Relaxed structures from a DFT study of the etch step (*Si)(*SiF)2SiF + H2O(g) + H2O(g) → (*Si)(*SiF)2Si(OH) + HF(g) + H2O(g) (H2O replacing F, with a second H2O as the proton's relay) on Si(110), with one F on each top Si atom

They can include metastable forms, forms that only their symmetry keeps from distorting, and reference structures, such as a clean host or a free molecule. Many lattices were held, and may come from another functional. Learned potentials proposed many of the starting structures, and made any amorphous part.

A slab (12 F, 12 H and 60 Si atoms), relaxed in r2SCAN+rVV10 with the first 24 atoms held:
84
Lattice="11.531 0 0 0 10.8715 0 0 0 27.5" pbc="T T F"
H 0 0.874 6
H 3.844 0.874 6
H 7.687 0.874 6
H 1.922 3.203 6
H 5.766 3.203 6
H 9.609 3.203 6
H 0 6.309 6
H 3.844 6.309 6
H 7.687 6.309 6
H 1.922 8.639 6
H 5.766 8.639 6
H 9.609 8.639 6
Si 0 0 7.214
Si 3.844 0 7.214
Si 7.687 0 7.214
Si 1.922 4.077 7.214
Si 5.766 4.077 7.214
Si 9.609 4.077 7.214
Si 0 5.436 7.214
Si 3.844 5.436 7.214
Si 7.687 5.436 7.214
Si 1.922 9.513 7.214
Si 5.766 9.513 7.214
Si 9.609 9.513 7.214
Si 0 1.359 9.126
Si 3.844 1.361 9.125
Si 7.688 1.361 9.125
Si 1.921 2.718 9.126
Si 5.765 2.718 9.125
Si 9.61 2.718 9.126
Si 0 6.796 9.125
Si 3.843 6.796 9.125
Si 7.687 6.796 9.125
Si 1.921 8.154 9.126
Si 5.766 8.153 9.125
Si 9.609 8.154 9.126
Si 0 -0.001 11.042
Si 7.687 -0.001 11.04
Si 1.921 4.081 11.041
Si 5.764 4.08 11.041
Si 9.609 4.08 11.041
Si -0.001 5.436 11.042
Si 3.843 5.435 11.041
Si 7.686 5.434 11.04
Si 1.921 9.516 11.042
Si 5.765 9.516 11.04
Si 9.609 9.516 11.041
Si 3.843 10.87 11.04
Si -0.001 1.357 12.961
Si 3.842 1.356 12.959
Si 7.686 1.356 12.959
Si 1.92 2.724 12.959
Si 5.764 2.723 12.961
Si 9.608 2.723 12.96
Si -0.001 6.793 12.961
Si 3.843 6.792 12.96
Si 7.686 6.791 12.959
Si 1.921 8.159 12.96
Si 5.765 8.159 12.96
Si 9.608 8.159 12.96
Si 1.92 4.085 14.885
Si 5.764 4.085 14.886
Si 9.607 4.086 14.885
Si 3.842 5.428 14.884
Si 7.685 5.43 14.885
Si 11.529 5.429 14.886
Si 1.92 9.521 14.886
Si 5.765 9.522 14.884
Si 9.609 9.521 14.885
Si -0.001 10.866 14.886
Si 3.842 10.864 14.884
Si 7.688 10.866 14.886
F 3.841 0.946 16.175
F 7.69 0.946 16.178
F 11.529 0.947 16.178
F 1.92 3.133 16.177
F 5.765 3.131 16.178
F 9.607 3.135 16.177
F 3.84 6.38 16.177
F 7.687 6.383 16.176
F 11.529 6.381 16.178
F 1.921 8.57 16.18
F 5.767 8.567 16.174
F 9.609 8.569 16.178

A slab (12 F, 16 H, 2 O and 60 Si atoms), relaxed in r2SCAN+rVV10 with the first 24 atoms held:
90
Lattice="11.531 0 0 0 10.8715 0 0 0 27.5" pbc="T T F"
H 0 0.874 6
H 3.844 0.874 6
H 7.687 0.874 6
H 1.922 3.203 6
H 5.766 3.203 6
H 9.609 3.203 6
H 0 6.309 6
H 3.844 6.309 6
H 7.687 6.309 6
H 1.922 8.639 6
H 5.766 8.639 6
H 9.609 8.639 6
Si 0 0 7.214
Si 3.844 0 7.214
Si 7.687 0 7.214
Si 1.922 4.077 7.214
Si 5.766 4.077 7.214
Si 9.609 4.077 7.214
Si 0 5.436 7.214
Si 3.844 5.436 7.214
Si 7.687 5.436 7.214
Si 1.922 9.513 7.214
Si 5.766 9.513 7.214
Si 9.609 9.513 7.214
Si 3.846 1.361 9.122
Si 7.69 1.357 9.137
Si 11.528 1.36 9.123
Si 1.922 2.711 9.119
Si 5.769 2.717 9.132
Si 9.608 2.718 9.127
Si 3.844 6.802 9.115
Si 7.686 6.793 9.128
Si 11.528 6.795 9.125
Si 1.918 8.155 9.127
Si 5.77 8.157 9.124
Si 9.605 8.154 9.126
Si 3.843 -0.001 11.036
Si 11.524 0.002 11.041
Si 1.923 4.074 11.029
Si 9.601 4.072 11.048
Si 0 5.418 11.031
Si 3.845 5.429 11.014
Si 7.679 5.425 11.039
Si 1.917 9.521 11.041
Si 5.779 9.537 11.029
Si 9.607 9.513 11.043
Si 7.698 0.018 11.078
Si 5.758 4.07 11.057
Si 3.844 1.373 12.942
Si 3.869 6.807 12.904
Si 1.931 8.145 12.945
Si 9.628 8.113 12.932
Si 5.786 8.156 12.918
Si 7.661 1.378 13.017
Si 11.508 1.374 12.952
Si 1.909 2.719 12.951
Si 9.586 2.746 12.992
Si 5.742 2.764 13.017
Si 0.021 6.762 12.951
Si 7.687 6.771 12.961
Si 1.975 4.154 14.811
Si 3.933 5.45 14.8
Si 5.771 9.498 14.846
Si 9.658 9.469 14.841
Si 3.854 10.842 14.828
Si 9.58 4.127 14.916
Si 0.006 5.419 14.893
Si 7.63 5.46 14.926
Si 1.928 9.513 14.861
Si 7.729 10.78 14.884
Si 0.013 10.864 14.853
Si 5.799 3.951 15.104
F 6.862 2.774 15.687
F 3.822 6.421 16.09
F 0.023 0.93 16.163
F 3.88 0.88 16.182
F 2.155 3.25 16.174
F 9.633 3.16 16.203
F 0.048 6.38 16.181
F 7.685 6.49 16.164
F 1.928 8.612 16.191
F 5.727 8.601 16.182
F 9.676 8.56 16.166
F 7.828 0.557 16.376
H 3.931 3.44 16.666
O 4.904 3.503 16.667
H 5.316 2.735 17.264
H 6.709 1.427 17.57
O 5.946 1.735 18.09
H 5.376 0.964 18.194

A slab (12 F, 16 H, 2 O and 60 Si atoms), relaxed in r2SCAN+rVV10 with the first 24 atoms held:
90
Lattice="11.531 0 0 0 10.8715 0 0 0 27.5" pbc="T T F"
H 0 0.874 6
H 3.844 0.874 6
H 7.687 0.874 6
H 1.922 3.203 6
H 5.766 3.203 6
H 9.609 3.203 6
H 0 6.309 6
H 3.844 6.309 6
H 7.687 6.309 6
H 1.922 8.639 6
H 5.766 8.639 6
H 9.609 8.639 6
Si 0 0 7.214
Si 3.844 0 7.214
Si 7.687 0 7.214
Si 1.922 4.077 7.214
Si 5.766 4.077 7.214
Si 9.609 4.077 7.214
Si 0 5.436 7.214
Si 3.844 5.436 7.214
Si 7.687 5.436 7.214
Si 1.922 9.513 7.214
Si 5.766 9.513 7.214
Si 9.609 9.513 7.214
Si 3.85 1.367 9.115
Si 7.689 1.357 9.143
Si 11.521 1.362 9.12
Si 1.918 2.706 9.113
Si 5.771 2.72 9.131
Si 9.606 2.723 9.137
Si 3.847 6.797 9.12
Si 7.688 6.788 9.131
Si 11.526 6.798 9.121
Si 1.921 8.155 9.127
Si 5.772 8.153 9.121
Si 9.602 8.156 9.126
Si 3.855 0.009 11.027
Si 11.513 0.008 11.038
Si 1.917 4.07 11.016
Si 0 5.424 11.024
Si 3.839 5.414 11.017
Si 7.691 5.415 11.043
Si 5.777 9.526 11.027
Si 9.592 9.522 11.04
Si 1.919 9.553 11.021
Si 7.685 0.026 11.093
Si 5.769 4.063 11.065
Si 9.61 4.06 11.077
Si 3.853 1.377 12.937
Si 1.917 2.719 12.934
Si 0.03 6.821 12.904
Si 3.812 6.813 12.891
Si 5.757 8.11 12.893
Si 9.607 8.123 12.925
Si 1.923 8.208 12.93
Si 11.52 1.368 12.956
Si 5.78 2.736 13.02
Si 9.604 2.74 13.04
Si 7.682 6.748 12.971
Si 7.69 1.341 13.075
Si 1.928 4.119 14.817
Si 0.032 5.496 14.823
Si 3.818 5.491 14.81
Si 5.714 9.429 14.813
Si 3.852 10.851 14.82
Si 5.705 4.129 14.946
Si 7.681 5.427 14.946
Si 1.913 9.546 14.879
Si 9.634 9.453 14.854
Si 7.661 10.694 14.928
Si 11.508 10.863 14.863
Si 9.665 4.148 14.964
F 7.987 2.535 15.589
F 3.931 0.934 16.144
F 2.006 3.17 16.125
F 0.111 6.443 16.121
F 3.759 6.423 16.12
F 5.646 8.506 16.128
F 11.46 0.924 16.175
F 7.661 6.443 16.194
F 9.689 8.516 16.16
F 1.941 8.624 16.192
H 4.683 2.7 16.393
O 5.456 3.285 16.373
F 10.088 3.478 16.371
F 7.565 0.286 16.486
H 7.893 2.553 16.648
H 6.614 2.904 17.721
O 7.555 2.694 17.904
H 7.574 1.814 18.303

A slab (12 F, 16 H, 2 O and 60 Si atoms), relaxed in r2SCAN+rVV10 with the first 24 atoms held:
90
Lattice="11.531 0 0 0 10.8715 0 0 0 27.5" pbc="T T F"
H 0 0.874 6
H 3.844 0.874 6
H 7.687 0.874 6
H 1.922 3.203 6
H 5.766 3.203 6
H 9.609 3.203 6
H 0 6.309 6
H 3.844 6.309 6
H 7.687 6.309 6
H 1.922 8.639 6
H 5.766 8.639 6
H 9.609 8.639 6
Si 0 0 7.214
Si 3.844 0 7.214
Si 7.687 0 7.214
Si 1.922 4.077 7.214
Si 5.766 4.077 7.214
Si 9.609 4.077 7.214
Si 0 5.436 7.214
Si 3.844 5.436 7.214
Si 7.687 5.436 7.214
Si 1.922 9.513 7.214
Si 5.766 9.513 7.214
Si 9.609 9.513 7.214
Si 0.001 1.357 9.126
Si 3.847 1.356 9.131
Si 7.684 1.356 9.132
Si 1.924 2.713 9.124
Si 5.765 2.716 9.122
Si 9.608 2.712 9.125
Si 0 6.799 9.125
Si 3.843 6.8 9.121
Si 7.688 6.8 9.12
Si 1.924 8.157 9.127
Si 5.765 8.157 9.127
Si 9.607 8.157 9.127
Si 1.927 4.076 11.037
Si 5.762 4.07 11.036
Si 9.604 4.077 11.038
Si 0.001 5.422 11.032
Si 3.849 5.431 11.026
Si 7.678 5.428 11.023
Si 1.934 9.516 11.046
Si 5.763 9.52 11.044
Si 9.6 9.519 11.045
Si 0.003 10.858 11.037
Si 3.849 0.014 11.065
Si 7.679 0.012 11.068
Si 0.004 1.353 12.944
Si 9.604 2.699 12.946
Si 0.004 6.783 12.943
Si 7.675 6.779 12.941
Si 9.606 8.134 12.945
Si 3.884 1.39 12.981
Si 7.636 1.399 12.98
Si 1.929 2.712 12.953
Si 5.756 2.84 13.027
Si 3.852 6.769 12.956
Si 1.928 8.14 12.954
Si 5.761 8.156 12.959
Si 9.62 4.088 14.837
Si 1.92 4.075 14.871
Si 0.007 5.426 14.864
Si 3.838 5.419 14.893
Si 7.691 5.413 14.856
Si 1.916 9.513 14.866
Si 5.762 9.518 14.887
Si 9.611 9.507 14.851
Si 3.834 10.861 14.889
Si 7.693 10.853 14.871
Si 11.526 10.857 14.857
Si 5.762 4.107 15.14
F 5.801 2.64 15.855
F 3.766 6.438 16.147
F 7.791 6.393 16.149
F 3.777 0.855 16.242
F 11.497 0.925 16.165
F 1.909 3.127 16.172
F 9.611 3.176 16.185
F 11.512 6.363 16.17
F 1.903 8.594 16.185
F 5.781 8.553 16.18
F 9.608 8.598 16.178
F 7.78 0.835 16.251
O 5.761 4.661 17.075
H 5.904 5.602 17.251
H 6.456 4.108 17.582
H 7.287 2.259 17.659
H 8.406 3.258 17.889
O 7.486 3.083 18.128

A slab (12 F, 16 H, 2 O and 60 Si atoms), relaxed in r2SCAN+rVV10 with the first 24 atoms held:
90
Lattice="11.531 0 0 0 10.8715 0 0 0 27.5" pbc="T T F"
H 0 0.874 6
H 3.844 0.874 6
H 7.687 0.874 6
H 1.922 3.203 6
H 5.766 3.203 6
H 9.609 3.203 6
H 0 6.309 6
H 3.844 6.309 6
H 7.687 6.309 6
H 1.922 8.639 6
H 5.766 8.639 6
H 9.609 8.639 6
Si 0 0 7.214
Si 3.844 0 7.214
Si 7.687 0 7.214
Si 1.922 4.077 7.214
Si 5.766 4.077 7.214
Si 9.609 4.077 7.214
Si 0 5.436 7.214
Si 3.844 5.436 7.214
Si 7.687 5.436 7.214
Si 1.922 9.513 7.214
Si 5.766 9.513 7.214
Si 9.609 9.513 7.214
Si -0.001 1.357 9.125
Si 3.846 1.356 9.133
Si 7.685 1.356 9.131
Si 1.923 2.713 9.125
Si 5.766 2.716 9.122
Si 9.607 2.713 9.124
Si 0 6.799 9.126
Si 3.843 6.8 9.12
Si 7.688 6.8 9.121
Si 1.924 8.158 9.127
Si 5.766 8.157 9.126
Si 9.607 8.157 9.127
Si 1.927 4.077 11.039
Si 5.768 4.071 11.036
Si 9.603 4.076 11.037
Si 3.853 5.428 11.023
Si 7.681 5.431 11.026
Si 11.53 5.423 11.033
Si 1.93 9.52 11.046
Si 5.767 9.521 11.044
Si 9.598 9.516 11.047
Si 11.528 10.858 11.037
Si 3.851 0.013 11.069
Si 7.682 0.014 11.065
Si 11.526 1.354 12.943
Si 1.927 2.7 12.947
Si 3.856 6.78 12.94
Si 11.527 6.783 12.946
Si 1.925 8.135 12.946
Si 3.895 1.399 12.981
Si 7.647 1.391 12.981
Si 9.602 2.713 12.952
Si 5.775 2.841 13.027
Si 7.679 6.77 12.955
Si 9.603 8.141 12.955
Si 5.77 8.156 12.958
Si 1.914 4.09 14.838
Si 9.611 4.074 14.872
Si 3.842 5.415 14.855
Si 7.695 5.421 14.892
Si 11.525 5.425 14.868
Si 1.919 9.509 14.852
Si 5.769 9.517 14.886
Si 9.614 9.515 14.867
Si 0.004 10.86 14.857
Si 3.839 10.853 14.872
Si 7.695 10.861 14.889
Si 5.771 4.109 15.139
F 5.737 2.642 15.855
F 3.743 6.398 16.146
F 7.768 6.439 16.147
F 0.032 0.93 16.162
F 7.751 0.855 16.243
F 9.618 3.125 16.172
F 1.927 3.179 16.189
F 0.017 6.362 16.175
F 1.92 8.6 16.179
F 5.753 8.552 16.18
F 9.629 8.596 16.185
F 3.755 0.835 16.252
O 5.77 4.664 17.075
H 5.629 5.605 17.251
H 5.072 4.111 17.58
H 4.307 2.245 17.734
H 3.143 3.215 17.804
O 4.045 3.088 18.13

A slab (12 F, 16 H, 2 O and 60 Si atoms), relaxed in r2SCAN+rVV10 with the first 24 atoms held:
90
Lattice="11.531 0 0 0 10.8715 0 0 0 27.5" pbc="T T F"
H 0 0.874 6
H 3.844 0.874 6
H 7.687 0.874 6
H 1.922 3.203 6
H 5.766 3.203 6
H 9.609 3.203 6
H 0 6.309 6
H 3.844 6.309 6
H 7.687 6.309 6
H 1.922 8.639 6
H 5.766 8.639 6
H 9.609 8.639 6
Si 0 0 7.214
Si 3.844 0 7.214
Si 7.687 0 7.214
Si 1.922 4.077 7.214
Si 5.766 4.077 7.214
Si 9.609 4.077 7.214
Si 0 5.436 7.214
Si 3.844 5.436 7.214
Si 7.687 5.436 7.214
Si 1.922 9.513 7.214
Si 5.766 9.513 7.214
Si 9.609 9.513 7.214
Si 0.003 1.359 9.123
Si 3.84 1.357 9.137
Si 7.684 1.361 9.122
Si 1.923 2.718 9.127
Si 5.762 2.717 9.132
Si 9.609 2.711 9.119
Si 0.003 6.795 9.126
Si 3.845 6.793 9.128
Si 7.687 6.802 9.115
Si 1.925 8.153 9.125
Si 5.762 8.157 9.124
Si 9.613 8.155 9.127
Si 0.006 0.001 11.041
Si 7.686 -0.001 11.036
Si 1.93 4.072 11.049
Si 9.607 4.073 11.029
Si 0 5.417 11.031
Si 3.852 5.425 11.04
Si 7.686 5.429 11.014
Si 1.922 9.512 11.043
Si 5.751 9.537 11.028
Si 9.612 9.521 11.041
Si 3.831 0.018 11.078
Si 5.773 4.07 11.057
Si 7.685 1.374 12.941
Si 9.621 2.717 12.95
Si 7.662 6.807 12.903
Si 1.901 8.112 12.931
Si 9.599 8.144 12.945
Si 5.744 8.156 12.917
Si 0.022 1.373 12.952
Si 3.87 1.377 13.017
Si 1.945 2.745 12.993
Si 5.787 2.765 13.017
Si 3.843 6.77 12.961
Si 11.509 6.761 12.951
Si 9.555 4.153 14.809
Si 7.598 5.45 14.798
Si 1.872 9.467 14.84
Si 5.76 9.496 14.846
Si 7.676 10.842 14.826
Si 1.951 4.126 14.917
Si 11.524 5.418 14.893
Si 3.899 5.46 14.926
Si 9.603 9.514 14.862
Si 3.801 10.777 14.884
Si 11.519 10.864 14.853
Si 5.732 3.952 15.105
F 4.667 2.776 15.688
F 7.714 6.42 16.089
F 7.65 0.879 16.18
F 11.513 0.931 16.163
F 1.9 3.16 16.205
F 9.376 3.249 16.172
F 11.479 6.379 16.181
F 3.841 6.491 16.164
F 1.854 8.557 16.165
F 5.808 8.598 16.181
F 9.601 8.615 16.193
F 3.701 0.558 16.375
H 7.599 3.445 16.665
O 6.625 3.502 16.665
H 6.216 2.727 17.26
H 4.823 1.428 17.561
H 6.166 0.946 18.145
O 5.596 1.721 18.074

A slab (12 F, 16 H, 2 O and 60 Si atoms), relaxed in r2SCAN+rVV10 with the first 24 atoms held:
90
Lattice="11.531 0 0 0 10.8715 0 0 0 27.5" pbc="T T F"
H 0 0.874 6
H 3.844 0.874 6
H 7.687 0.874 6
H 1.922 3.203 6
H 5.766 3.203 6
H 9.609 3.203 6
H 0 6.309 6
H 3.844 6.309 6
H 7.687 6.309 6
H 1.922 8.639 6
H 5.766 8.639 6
H 9.609 8.639 6
Si 0 0 7.214
Si 3.844 0 7.214
Si 7.687 0 7.214
Si 1.922 4.077 7.214
Si 5.766 4.077 7.214
Si 9.609 4.077 7.214
Si 0 5.436 7.214
Si 3.844 5.436 7.214
Si 7.687 5.436 7.214
Si 1.922 9.513 7.214
Si 5.766 9.513 7.214
Si 9.609 9.513 7.214
Si 0.004 1.356 9.127
Si 3.845 1.357 9.127
Si 7.686 1.356 9.127
Si 1.923 2.713 9.121
Si 5.767 2.714 9.12
Si 9.611 2.714 9.126
Si 0.004 6.799 9.124
Si 3.844 6.798 9.122
Si 7.687 6.8 9.125
Si 1.925 8.157 9.131
Si 5.764 8.157 9.131
Si 9.612 8.156 9.126
Si 1.933 4.082 11.026
Si 5.76 4.086 11.024
Si 9.615 4.09 11.032
Si 0.011 5.436 11.038
Si 3.845 5.444 11.036
Si 7.687 5.435 11.038
Si 9.617 9.526 11.037
Si 0.016 10.869 11.046
Si 3.847 10.864 11.043
Si 7.683 10.864 11.045
Si 1.932 9.501 11.064
Si 5.762 9.5 11.066
Si 7.692 1.379 12.945
Si 5.76 2.734 12.942
Si 9.621 2.73 12.944
Si 7.691 6.812 12.946
Si 9.622 8.159 12.942
Si 0.015 1.373 12.955
Si 3.847 1.357 12.958
Si 1.938 2.744 12.954
Si 3.842 6.675 13.027
Si 0.017 6.801 12.953
Si 1.97 8.124 12.979
Si 5.724 8.114 12.978
Si 7.7 0.005 14.85
Si 7.708 5.426 14.839
Si 1.926 4.093 14.892
Si 5.78 4.101 14.857
Si 9.627 4.088 14.865
Si 0.01 5.439 14.871
Si 1.922 9.524 14.887
Si 5.781 9.532 14.869
Si 9.614 9.526 14.855
Si 0.004 10.87 14.865
Si 3.849 10.866 14.886
Si 3.85 5.405 15.138
F 3.892 6.869 15.859
F 1.853 3.072 16.144
F 5.876 3.119 16.149
F 7.7 0.915 16.176
F 11.517 0.917 16.185
F 3.867 0.959 16.18
F 9.604 3.151 16.172
F 7.698 6.34 16.184
F 0.002 6.384 16.174
F 9.588 8.587 16.163
F 1.867 8.653 16.237
F 5.867 8.675 16.248
O 3.843 4.844 17.077
H 3.996 3.904 17.248
H 4.534 5.4 17.584
H 5.44 7.228 17.587
H 6.495 6.212 17.999
O 5.564 6.433 18.127

A slab (11 F, 13 H, 1 O and 60 Si atoms), relaxed in r2SCAN+rVV10 with the first 24 atoms held:
85
Lattice="11.531 0 0 0 10.8715 0 0 0 27.5" pbc="T T F"
H 0 0.874 6
H 3.844 0.874 6
H 7.687 0.874 6
H 1.922 3.203 6
H 5.766 3.203 6
H 9.609 3.203 6
H 0 6.309 6
H 3.844 6.309 6
H 7.687 6.309 6
H 1.922 8.639 6
H 5.766 8.639 6
H 9.609 8.639 6
Si 0 0 7.214
Si 3.844 0 7.214
Si 7.687 0 7.214
Si 1.922 4.077 7.214
Si 5.766 4.077 7.214
Si 9.609 4.077 7.214
Si 0 5.436 7.214
Si 3.844 5.436 7.214
Si 7.687 5.436 7.214
Si 1.922 9.513 7.214
Si 5.766 9.513 7.214
Si 9.609 9.513 7.214
Si 0 1.361 9.124
Si 3.844 1.358 9.129
Si 7.688 1.358 9.129
Si 1.924 2.717 9.125
Si 5.766 2.716 9.122
Si 9.608 2.716 9.125
Si 0.001 6.795 9.125
Si 3.844 6.797 9.125
Si 7.688 6.796 9.125
Si 1.923 8.154 9.125
Si 5.766 8.155 9.126
Si 9.61 8.153 9.124
Si 1.925 4.077 11.042
Si 5.765 4.079 11.033
Si 9.607 4.077 11.041
Si 0 5.426 11.036
Si 3.845 5.435 11.041
Si 7.686 5.434 11.04
Si 1.922 9.516 11.039
Si 5.767 9.519 11.042
Si 9.611 9.516 11.038
Si 0.001 10.87 11.039
Si 3.844 0.001 11.051
Si 7.689 0.001 11.051
Si 5.767 2.73 12.95
Si 1.918 8.148 12.947
Si 9.615 8.149 12.947
Si 0.001 1.352 12.959
Si 3.849 1.357 12.976
Si 7.685 1.358 12.976
Si 1.923 2.719 12.961
Si 9.611 2.719 12.96
Si 0 6.779 12.954
Si 3.847 6.797 12.958
Si 7.685 6.796 12.957
Si 5.767 8.167 12.962
Si 1.93 4.089 14.879
Si 5.767 4.06 14.887
Si 9.605 4.088 14.879
Si 0.001 5.422 14.883
Si 3.857 5.425 14.872
Si 7.678 5.424 14.871
Si 1.919 9.503 14.869
Si 5.767 9.525 14.894
Si 9.614 9.504 14.87
Si 0.002 10.853 14.877
Si 3.833 10.852 14.897
Si 7.7 10.853 14.896
O 5.764 2.944 16.096
F 0.003 0.932 16.172
F 3.769 0.87 16.231
F 7.762 0.873 16.23
F 1.943 3.145 16.18
F 9.59 3.144 16.18
F 0.001 6.371 16.178
F 3.855 6.356 16.185
F 7.68 6.355 16.183
F 1.921 8.553 16.165
F 5.767 8.563 16.182
F 9.61 8.553 16.165
H 5.793 3.198 17.023

A slab (11 F, 13 H, 1 O and 60 Si atoms), relaxed in r2SCAN+rVV10 with the first 24 atoms held:
85
Lattice="11.531 0 0 0 10.8715 0 0 0 27.5" pbc="T T F"
H 0 0.874 6
H 3.844 0.874 6
H 7.687 0.874 6
H 1.922 3.203 6
H 5.766 3.203 6
H 9.609 3.203 6
H 0 6.309 6
H 3.844 6.309 6
H 7.687 6.309 6
H 1.922 8.639 6
H 5.766 8.639 6
H 9.609 8.639 6
Si 0 0 7.214
Si 3.844 0 7.214
Si 7.687 0 7.214
Si 1.922 4.077 7.214
Si 5.766 4.077 7.214
Si 9.609 4.077 7.214
Si 0 5.436 7.214
Si 3.844 5.436 7.214
Si 7.687 5.436 7.214
Si 1.922 9.513 7.214
Si 5.766 9.513 7.214
Si 9.609 9.513 7.214
Si 3.846 1.361 9.123
Si 7.689 1.36 9.127
Si 11.53 1.359 9.125
Si 1.922 2.716 9.124
Si 5.767 2.719 9.127
Si 9.61 2.719 9.127
Si -0.001 6.796 9.126
Si 3.843 6.796 9.124
Si 7.687 6.795 9.125
Si 1.921 8.154 9.128
Si 5.766 8.152 9.123
Si 9.608 8.153 9.126
Si 7.689 0 11.046
Si 1.922 4.081 11.035
Si 5.765 4.078 11.045
Si 9.609 4.08 11.043
Si 0.002 5.435 11.043
Si 3.844 5.435 11.038
Si 7.687 5.432 11.039
Si 1.92 9.518 11.043
Si 5.77 9.514 11.038
Si 9.607 9.51 11.045
Si 3.846 10.866 11.035
Si 11.527 10.868 11.04
Si 3.851 1.366 12.942
Si 1.92 2.72 12.949
Si 5.773 8.147 12.948
Si 7.682 1.359 12.966
Si 11.527 1.359 12.954
Si 5.768 2.74 12.978
Si 9.605 2.726 12.964
Si 0.008 6.789 12.966
Si 3.843 6.796 12.952
Si 7.688 6.771 12.969
Si 9.61 8.145 12.961
Si 1.926 8.167 12.967
Si 0.004 0.001 14.881
Si 1.928 4.087 14.867
Si 5.747 4.062 14.945
Si 9.601 4.083 14.896
Si -0.001 5.419 14.889
Si 3.845 5.435 14.87
Si 7.667 5.412 14.904
Si 1.93 9.537 14.894
Si 5.775 9.507 14.868
Si 9.623 9.513 14.88
Si 3.866 10.864 14.852
Si 7.698 10.851 14.882
F 7.694 0.896 16.2
F 0.004 0.953 16.174
F 3.932 0.972 16.151
F 1.973 3.125 16.159
F 9.621 3.118 16.178
F 0.017 6.371 16.182
F 3.813 6.385 16.166
F 7.683 6.393 16.175
F 1.937 8.598 16.194
F 5.75 8.569 16.17
F 9.629 8.567 16.178
O 5.803 3.155 16.308
H 5.121 2.492 16.48
